Relaxed structures from a DFT study of gaseous Ru(CO)(PMe3); name: carbonyl(trimethylphosphine)ruthenium

They can include metastable forms and fragments. An ion may have rearranged or come apart. Learned potentials proposed many of the starting structures.

The neutral form of Ru(CO)(PMe3) (4 C, 9 H, 1 O, 1 P and 1 Ru atoms, singlet), relaxed in ωB97X-D3(BJ):
16
pbc="F F F"
Ru -2.358 0.197 0.731
C -1.592 1.389 1.779
O -1.042 2.168 2.457
C 0.463 1.278 -0.838
P -0.379 -0.133 -0.051
C 0.898 -0.721 1.107
C -0.329 -1.402 -1.367
H 0.572 2.081 -0.096
H -0.158 1.657 -1.661
H 1.457 0.996 -1.221
H 1.019 0.026 1.905
H 1.864 -0.877 0.602
H 0.563 -1.66 1.569
H -0.7 -2.36 -0.971
H -0.974 -1.094 -2.203
H 0.696 -1.546 -1.743

The cation of Ru(CO)(PMe3) (4 C, 9 H, 1 O, 1 P and 1 Ru atoms, charge +1, doublet), relaxed in ωB97X-D3(BJ):
16
pbc="F F F"
Ru -2.374 0.039 0.574
C -1.768 1.241 1.803
O -1.35 1.989 2.559
C 0.46 1.373 -0.748
P -0.265 -0.153 -0.114
C 0.88 -0.768 1.136
C -0.205 -1.341 -1.478
H 0.527 2.117 0.059
H -0.168 1.78 -1.553
H 1.47 1.178 -1.14
H 0.951 -0.047 1.964
H 1.88 -0.91 0.698
H 0.521 -1.728 1.534
H -0.565 -2.325 -1.143
H -0.826 -0.993 -2.316
H 0.832 -1.451 -1.833

The anion of Ru(CO)(PMe3) (4 C, 9 H, 1 O, 1 P and 1 Ru atoms, charge -1, doublet), relaxed in ωB97X-D3(BJ):
16
pbc="F F F"
Ru -2.223 0.2 1.228
C -1.296 1.247 2.332
O -0.471 1.89 2.904
C 0.285 1.341 -0.724
P -0.513 -0.17 -0.026
C 0.953 -0.871 0.848
C -0.432 -1.229 -1.552
H 0.46 2.044 0.104
H -0.41 1.817 -1.431
H 1.24 1.12 -1.233
H 1.152 -0.246 1.731
H 1.852 -0.908 0.206
H 0.708 -1.885 1.199
H -0.728 -2.257 -1.289
H -1.154 -0.847 -2.291
H 0.577 -1.246 -2.004
